Relaxed structures: Pm-3m CoGa(111) on R-3c Al2O3(0001)

4 cells of CoGa(111) on 3 of Al2O3(0001), with [1-10] along [10-10]; the film is strained by +2.5% and +2.5% in the plane and −1.2% along its normal. The learned potential PET-MAD placed the film on the substrate, for up to three pairs of terminations. DFT then relaxed up to 6 Å on each side of the interface, with the rest of the substrate held and the rest of the film rigid, and the same atoms of each slab alone.

The interface (48 Al, 32 Co, 32 Ga and 72 O atoms), relaxed in r2SCAN+rVV10:
184
Lattice="0 8.2256 0 -7.1236 -4.1128 0 0 0 43.2" pbc="T T F"
Al -2.374 -1.37 6.96
Al -4.748 2.742 6.96
Al 0.001 2.742 6.96
O -6.32 -2.845 7.153
O -4.053 -1.332 7.152
O -6.249 0.062 7.152
O -1.5 0.062 7.152
O -3.945 1.268 7.153
O -6.427 2.781 7.152
O -1.678 2.781 7.152
O -3.874 4.175 7.152
O -1.571 5.381 7.153
Al -2.374 1.37 8.035
Al -4.749 5.483 8.035
Al 0 5.483 8.035
Al -4.749 0 8.299
Al 0 0 8.299
Al -2.374 4.112 8.299
O -5.489 -1.463 9.299
O -3.112 0.089 9.299
O -5.646 1.371 9.3
O -0.896 1.371 9.3
O -3.115 2.649 9.299
O -5.486 4.202 9.299
O -0.737 4.202 9.299
O -3.271 5.484 9.3
O -0.74 6.762 9.299
Al -4.749 2.741 10.174
Al 0 2.741 10.174
Al -2.374 6.854 10.174
Al -4.749 -2.742 10.631
Al -2.375 1.371 10.631
Al 0 5.484 10.631
O -6.396 -2.631 11.476
O -3.829 -1.371 11.476
O -6.396 -0.111 11.476
O -1.647 -0.111 11.476
O -4.022 1.482 11.476
O -6.203 2.742 11.476
O -1.454 2.742 11.476
O -4.022 4.001 11.476
O -1.647 5.595 11.476
Al -4.749 0 12.315
Al 0 0 12.315
Al -2.374 4.113 12.315
Al -2.374 -1.371 12.797
Al -4.749 2.742 12.797
Al 0 2.742 12.797
O -5.476 -1.259 13.635
O -3.295 0 13.635
O -5.476 1.26 13.635
O -0.727 1.259 13.635
O -3.102 2.853 13.635
O -5.669 4.113 13.635
O -0.92 4.113 13.635
O -3.102 5.372 13.635
O -0.727 6.966 13.635
Al -4.749 -2.742 14.473
Al -2.374 1.371 14.473
Al 0 5.484 14.473
Al -4.749 0 14.956
Al 0 0 14.956
Al -2.374 4.113 14.956
O -6.203 -2.742 15.794
O -4.022 -1.482 15.794
O -6.396 0.111 15.794
O -1.647 0.111 15.794
O -3.829 1.371 15.794
O -6.396 2.63 15.794
O -1.647 2.631 15.794
O -4.022 4.224 15.794
O -1.454 5.484 15.794
Al -2.374 -1.371 16.632
Al -4.749 2.742 16.632
Al 0 2.742 16.632
Al -4.749 -2.742 17.115
Al -2.374 1.371 17.115
Al 0 5.484 17.115
O -5.669 -1.371 17.953
O -3.102 -0.111 17.953
O -5.476 1.482 17.953
O -0.727 1.482 17.953
O -3.295 2.742 17.953
O -5.476 4.001 17.953
O -0.727 4.001 17.953
O -3.102 5.595 17.953
O -0.92 6.855 17.953
Al -4.752 0.003 18.822
Al -2.37 4.11 18.764
Al -0.001 8.224 18.775
Al -7.113 -1.373 19.265
Al -4.743 2.747 19.278
Al -2.385 6.847 19.28
O -6.378 -2.838 20.107
O -6.193 0 20.143
O -1.473 -0.027 20.121
O -6.4 2.821 20.105
O -1.643 2.83 20.056
O -3.834 4.148 20.103
O -1.628 5.399 20.11
O -4.012 -1.28 20.202
O -4.014 1.247 20.154
Al -2.359 1.356 21.04
Al -4.757 -2.736 21.134
Al -7.11 1.361 21.065
Al -2.36 4.119 21.307
Al -7.099 4.098 21.352
Al -4.752 -0.012 21.49
O -3.027 2.677 22.146
O -0.909 1.264 22.185
O -5.517 4.205 22.183
O -0.789 4.207 22.151
O -5.608 1.394 22.337
O -5.53 -1.413 22.375
O -3.151 0.028 22.404
O -3.178 5.39 22.368
O -0.619 6.796 22.352
Al -0.157 2.713 22.684
Al -4.634 2.831 22.712
Al -2.261 6.794 22.979
Co -6.615 2.16 24.034
Co -2.753 0.702 24.281
Co -2.966 4.665 24.341
Co -6.059 -1.577 24.548
Ga -0.302 0.546 24.905
Ga -0.484 4.41 24.94
Ga -3.842 -1.431 25.105
Ga -4.047 2.603 25.12
Co -1.492 6.696 25.67
Co -5.182 0.539 25.875
Co -1.618 2.5 25.866
Co -5.12 4.686 25.933
Ga -6.329 2.591 26.518
Ga -2.761 0.505 26.643
Ga -2.733 4.639 26.655
Ga -6.362 -1.53 26.767
Co -3.934 -1.52 27.517
Co -0.384 0.492 27.47
Co -3.953 2.584 27.512
Co -0.386 4.654 27.472
Ga -1.563 6.694 28.207
Ga -5.131 0.538 28.26
Ga -1.576 2.579 28.262
Ga -5.133 4.629 28.281
Co -6.319 -1.529 29.117
Co -2.746 0.524 29.082
Co -6.328 2.58 29.056
Co -2.746 4.649 29.079
Ga -3.94 -1.526 29.89
Ga -0.378 0.53 29.89
Ga -3.94 2.586 29.89
Ga -0.378 4.643 29.89
Co -5.127 0.53 30.699
Co -1.565 2.586 30.699
Co -5.127 4.643 30.699
Co -1.565 6.699 30.699
Ga -6.315 -1.526 31.488
Ga -2.753 0.53 31.488
Ga -6.315 2.587 31.488
Ga -2.753 4.643 31.488
Co -3.941 -1.527 32.301
Co -0.379 0.529 32.301
Co -3.941 2.586 32.301
Co -0.379 4.642 32.301
Ga -5.128 0.53 33.111
Ga -1.566 2.586 33.111
Ga -5.128 4.643 33.111
Ga -1.566 6.699 33.111
Co -6.314 -1.527 33.858
Co -2.753 0.529 33.858
Co -6.314 2.586 33.858
Co -2.753 4.642 33.858
Ga -3.938 -1.525 34.833
Ga -0.377 0.531 34.833
Ga -3.938 2.588 34.833
Ga -0.377 4.644 34.833
Co -5.124 0.532 35.455
Co -1.562 2.589 35.455
Co -5.124 4.645 35.455
Co -1.562 6.702 35.455
Ga -6.311 -1.524 36.289
Ga -2.749 0.533 36.289
Ga -6.311 2.589 36.289
Ga -2.749 4.645 36.289

The strained slab of Pm-3m CoGa(111) alone (32 Co and 32 Ga atoms), relaxed in r2SCAN+rVV10:
64
Lattice="0 8.2256 0 -7.1236 -4.1128 0 0 0 25.6" pbc="T T F"
Co -6.307 -1.556 6.862
Co -2.745 0.5 6.862
Co -6.307 2.557 6.862
Co -2.745 4.613 6.862
Ga -3.931 -1.553 7.312
Ga -0.369 0.503 7.312
Ga -3.931 2.56 7.312
Ga -0.369 4.616 7.312
Co -5.12 0.501 8.239
Co -1.558 2.558 8.239
Co -5.12 4.614 8.239
Co -1.558 6.671 8.239
Ga -6.306 -1.552 9.106
Ga -2.744 0.505 9.106
Ga -6.306 2.561 9.106
Ga -2.744 4.618 9.106
Co -3.932 -1.553 9.896
Co -0.37 0.504 9.896
Co -3.932 2.56 9.896
Co -0.37 4.617 9.896
Ga -5.118 0.506 10.649
Ga -1.556 2.562 10.649
Ga -5.118 4.618 10.649
Ga -1.556 6.675 10.649
Co -6.304 -1.549 11.51
Co -2.742 0.507 11.51
Co -6.304 2.563 11.51
Co -2.742 4.62 11.51
Ga -3.928 -1.547 12.296
Ga -0.366 0.509 12.296
Ga -3.928 2.565 12.296
Ga -0.366 4.622 12.296
Co -5.115 0.509 13.105
Co -1.554 2.565 13.105
Co -5.115 4.622 13.105
Co -1.554 6.678 13.105
Ga -6.303 -1.547 13.894
Ga -2.742 0.509 13.894
Ga -6.303 2.566 13.894
Ga -2.742 4.622 13.894
Co -3.929 -1.548 14.707
Co -0.367 0.508 14.707
Co -3.929 2.565 14.707
Co -0.367 4.621 14.707
Ga -5.116 0.509 15.517
Ga -1.554 2.565 15.517
Ga -5.116 4.622 15.517
Ga -1.554 6.678 15.517
Co -6.303 -1.548 16.263
Co -2.741 0.508 16.263
Co -6.303 2.565 16.263
Co -2.741 4.621 16.263
Ga -3.927 -1.546 17.239
Ga -0.365 0.51 17.239
Ga -3.927 2.567 17.239
Ga -0.365 4.623 17.239
Co -5.112 0.511 17.86
Co -1.55 2.568 17.86
Co -5.112 4.624 17.86
Co -1.55 6.681 17.86
Ga -6.299 -1.545 18.695
Ga -2.737 0.512 18.695
Ga -6.299 2.568 18.695
Ga -2.737 4.625 18.695

The interface (48 Al, 32 Co, 32 Ga and 72 O atoms), relaxed in r2SCAN+rVV10:
184
Lattice="0 8.2256 0 -7.1236 -4.1128 0 0 0 43.2" pbc="T T F"
Al -2.374 -1.37 6.897
Al -4.748 2.742 6.897
Al 0.001 2.742 6.897
O -6.32 -2.845 7.09
O -4.053 -1.332 7.089
O -6.249 0.062 7.089
O -1.5 0.062 7.089
O -3.945 1.268 7.09
O -6.427 2.781 7.089
O -1.678 2.781 7.089
O -3.874 4.175 7.089
O -1.571 5.381 7.09
Al -2.374 1.37 7.972
Al -4.749 5.483 7.972
Al 0 5.483 7.972
Al -4.749 0 8.235
Al 0 0 8.235
Al -2.374 4.112 8.235
O -5.489 -1.463 9.236
O -3.112 0.089 9.236
O -5.646 1.371 9.237
O -0.896 1.371 9.237
O -3.115 2.649 9.236
O -5.486 4.202 9.236
O -0.737 4.202 9.236
O -3.271 5.484 9.237
O -0.74 6.762 9.236
Al -4.749 2.741 10.111
Al 0 2.741 10.111
Al -2.374 6.854 10.111
Al -4.749 -2.742 10.568
Al -2.375 1.371 10.568
Al 0 5.484 10.568
O -6.396 -2.631 11.413
O -3.829 -1.371 11.413
O -6.396 -0.111 11.413
O -1.647 -0.111 11.413
O -4.022 1.482 11.413
O -6.203 2.742 11.413
O -1.454 2.742 11.413
O -4.022 4.001 11.413
O -1.647 5.595 11.413
Al -4.749 0 12.251
Al 0 0 12.251
Al -2.374 4.113 12.251
Al -2.374 -1.371 12.734
Al -4.749 2.742 12.734
Al 0 2.742 12.734
O -5.476 -1.259 13.572
O -3.295 0 13.572
O -5.476 1.26 13.572
O -0.727 1.259 13.572
O -3.102 2.853 13.572
O -5.669 4.113 13.572
O -0.92 4.113 13.572
O -3.102 5.372 13.572
O -0.727 6.966 13.572
Al -4.749 -2.742 14.41
Al -2.374 1.371 14.41
Al 0 5.484 14.41
Al -4.749 0 14.893
Al 0 0 14.893
Al -2.374 4.113 14.893
O -6.203 -2.742 15.731
O -4.022 -1.482 15.731
O -6.396 0.111 15.731
O -1.647 0.111 15.731
O -3.829 1.371 15.731
O -6.396 2.63 15.731
O -1.647 2.631 15.731
O -4.022 4.224 15.731
O -1.454 5.484 15.731
Al -2.374 -1.371 16.569
Al -4.749 2.742 16.569
Al 0 2.742 16.569
Al -4.749 -2.742 17.051
Al -2.374 1.371 17.051
Al 0 5.484 17.051
O -5.669 -1.371 17.889
O -3.102 -0.111 17.889
O -5.476 1.482 17.889
O -0.727 1.482 17.889
O -3.295 2.742 17.889
O -5.476 4.001 17.889
O -0.727 4.001 17.889
O -3.102 5.595 17.889
O -0.92 6.855 17.889
Al -4.748 -0.002 18.723
Al -0.002 0.001 18.722
Al -2.373 4.114 18.723
Al -2.375 -1.371 19.229
Al -4.749 2.741 19.185
Al -0.001 2.741 19.219
O -4.019 1.261 20.022
O -6.396 2.85 20.021
O -3.832 4.114 20.02
O -6.394 -2.81 20.104
O -4.055 -1.285 20.059
O -6.245 -0.02 20.107
O -1.462 0.038 20.057
O -1.611 2.83 20.108
O -1.61 5.357 20.06
Al -7.112 1.412 21.017
Al -2.413 1.359 21.024
Al -4.721 5.453 21.018
Al -4.749 -0.001 21.32
Al -0.005 -0.001 21.317
Al -2.375 4.115 21.32
O -3.157 0.072 22.145
O -5.637 1.326 22.126
O -3.079 2.684 22.13
O -5.538 4.221 22.127
O -3.237 5.458 22.141
O -0.736 6.806 22.142
O -5.432 -1.365 22.424
O -0.848 1.271 22.407
O -0.856 4.202 22.429
Al -4.751 2.745 22.483
Al -2.376 -1.372 22.763
Al -0.004 2.734 22.886
Ga -4.704 -1.416 24.409
Ga -1.257 0.672 24.416
Ga -1.146 4.876 24.403
Ga -4.762 2.72 24.87
Co -2.376 6.847 25.256
Co -5.938 -3.42 25.438
Co -5.952 0.66 25.447
Co -2.367 2.734 25.442
Ga -0.005 2.734 25.885
Ga -3.561 0.67 25.979
Ga -3.547 4.804 25.972
Ga -0.011 6.863 25.981
Co -4.739 -1.375 26.893
Co -1.199 0.66 26.902
Co -1.197 4.801 26.89
Co -4.745 2.746 27.116
Ga -5.943 -3.419 27.745
Ga -2.362 2.735 27.746
Ga -2.376 6.849 27.691
Ga -5.942 0.676 27.751
Co -3.556 0.673 28.524
Co -0.002 2.738 28.482
Co -3.555 4.807 28.526
Co -0.011 6.853 28.524
Ga -4.744 -1.369 29.31
Ga -1.186 0.685 29.313
Ga -1.187 4.803 29.309
Ga -4.747 2.745 29.402
Co -5.932 -3.422 30.147
Co -2.37 -1.366 30.147
Co -5.932 0.691 30.147
Co -2.37 2.747 30.147
Ga -7.119 -1.366 30.956
Ga -3.558 0.691 30.956
Ga -7.119 2.747 30.956
Ga -3.558 4.804 30.956
Co -4.745 -1.366 31.73
Co -1.183 0.69 31.73
Co -4.745 2.747 31.73
Co -1.183 4.803 31.73
Ga -5.933 -3.422 32.593
Ga -2.371 -1.366 32.593
Ga -5.933 0.691 32.593
Ga -2.371 2.747 32.593
Co -7.119 -1.367 33.34
Co -3.557 0.69 33.34
Co -7.119 2.746 33.34
Co -3.557 4.802 33.34
Ga -4.746 -1.367 34.114
Ga -1.184 0.689 34.114
Ga -4.746 2.746 34.114
Ga -1.184 4.802 34.114
Co -5.932 -3.425 35.005
Co -2.37 -1.369 35.005
Co -5.932 0.688 35.005
Co -2.37 2.744 35.005
Ga -7.119 -1.366 35.916
Ga -3.557 0.691 35.916
Ga -7.119 2.747 35.916
Ga -3.557 4.804 35.916
Co -4.744 -1.365 36.34
Co -1.183 0.691 36.34
Co -4.744 2.748 36.34
Co -1.183 4.804 36.34

The strained slab of Pm-3m CoGa(111) alone (32 Co and 32 Ga atoms), relaxed in r2SCAN+rVV10:
64
Lattice="0 8.2256 0 -7.1236 -4.1128 0 0 0 25.6" pbc="T T F"
Ga -4.765 -1.4 6.863
Ga -1.202 0.656 6.863
Ga -4.764 2.712 6.863
Ga -1.202 4.768 6.863
Co -5.949 0.661 7.755
Co -2.387 2.718 7.755
Co -5.949 4.774 7.755
Co -2.387 6.83 7.755
Ga -3.569 0.67 8.294
Ga -0.007 2.726 8.295
Ga -3.569 4.783 8.294
Ga -0.007 6.839 8.294
Co -4.761 -1.394 9.323
Co -1.199 0.662 9.323
Co -4.761 2.719 9.323
Co -1.199 4.775 9.323
Ga -5.946 0.666 10.083
Ga -2.384 2.723 10.083
Ga -5.946 4.779 10.083
Ga -2.384 6.835 10.083
Co -3.572 0.665 10.883
Co -0.01 2.722 10.883
Co -3.572 4.778 10.883
Co -0.01 6.835 10.883
Ga -4.756 -1.386 11.69
Ga -1.194 0.67 11.69
Ga -4.756 2.727 11.69
Ga -1.194 4.783 11.69
Co -5.942 0.672 12.503
Co -2.38 2.729 12.503
Co -5.942 4.785 12.503
Co -2.38 6.842 12.503
Ga -3.567 0.672 13.312
Ga -0.006 2.729 13.312
Ga -3.567 4.785 13.312
Ga -0.006 6.842 13.312
Co -4.754 -1.385 14.085
Co -1.192 0.672 14.085
Co -4.754 2.728 14.085
Co -1.192 4.785 14.085
Ga -5.943 0.672 14.948
Ga -2.381 2.729 14.948
Ga -5.943 4.785 14.948
Ga -2.381 6.841 14.948
Co -3.567 0.671 15.696
Co -0.005 2.728 15.696
Co -3.567 4.784 15.696
Co -0.005 6.84 15.696
Ga -4.755 -1.385 16.469
Ga -1.193 0.671 16.469
Ga -4.755 2.727 16.469
Ga -1.193 4.784 16.469
Co -5.941 0.67 17.361
Co -2.379 2.726 17.361
Co -5.941 4.782 17.361
Co -2.379 6.839 17.361
Ga -3.567 0.672 18.271
Ga -0.005 2.729 18.271
Ga -3.567 4.785 18.271
Ga -0.005 6.842 18.271
Co -4.754 -1.383 18.696
Co -1.192 0.673 18.696
Co -4.754 2.73 18.696
Co -1.192 4.786 18.696
